Relaxed surfaces of RbInO2 (I-42d)

Miller indices refer to the conventional cell with roughly a = 6.1 Å, c = 8.7 Å. A slab's termination, or an adsorbate's site, needn't be the most stable one. Unless it was free, the lattice is the bulk crystal's, which may come from another functional.

A (102) slab (14 In, 28 O and 14 Rb atoms), relaxed in r2SCAN+rVV10 with the first 22 atoms held:
56
Lattice="6.1811 0 0 0 14.6456 0 0 0 26.4963" pbc="T T F"
O 5.245 0.275 11.591
In 0 2.105 11.591
Rb 0 5.767 11.591
O 4.027 7.598 11.591
Rb 0 9.428 11.591
In 0 13.09 11.591
O 4.636 3.422 11.918
O 1.545 1.842 12.921
In 3.091 3.158 13.248
O 2.154 4.989 13.248
In 3.091 6.82 13.248
Rb 3.091 10.481 13.248
O 0.936 12.312 13.248
Rb 3.091 14.142 13.248
O 1.545 8.136 13.575
O 4.636 6.556 14.579
Rb 0 0.549 14.905
O 4.027 2.38 14.905
Rb 0 4.211 14.905
In 0 7.872 14.905
O 5.245 9.703 14.905
In 0 11.534 14.905
O 4.556 2.159 7.85
Rb 6.104 14.565 7.974
Rb 0.034 11.164 8.328
O 4.157 12.917 8.396
In 5.781 3.471 8.526
O 5.328 5.436 8.603
In 6.093 7.268 8.628
O 4.84 8.785 8.738
O 1.709 7.112 9.447
Rb 3.094 0.866 9.736
O 0.954 2.958 9.948
In 3.157 8.512 9.948
In 3.156 12.083 9.899
Rb 2.988 4.75 9.957
O 2.148 10.242 10.029
O 1.454 13.271 10.157
O 4.612 11.758 11.366
O 4.612 12.865 15.131
O 1.454 11.352 16.34
In 3.157 1.466 16.549
Rb 2.988 5.227 16.539
O 0.954 7.02 16.548
O 2.148 14.382 16.467
In 3.156 12.541 16.597
Rb 3.094 9.111 16.76
O 1.709 2.866 17.049
O 4.84 1.193 17.758
In 6.093 2.709 17.869
O 5.328 4.541 17.893
In 5.781 6.506 17.97
O 4.157 11.706 18.1
Rb 0.034 13.46 18.168
Rb 6.104 10.058 18.523
O 4.556 7.819 18.646
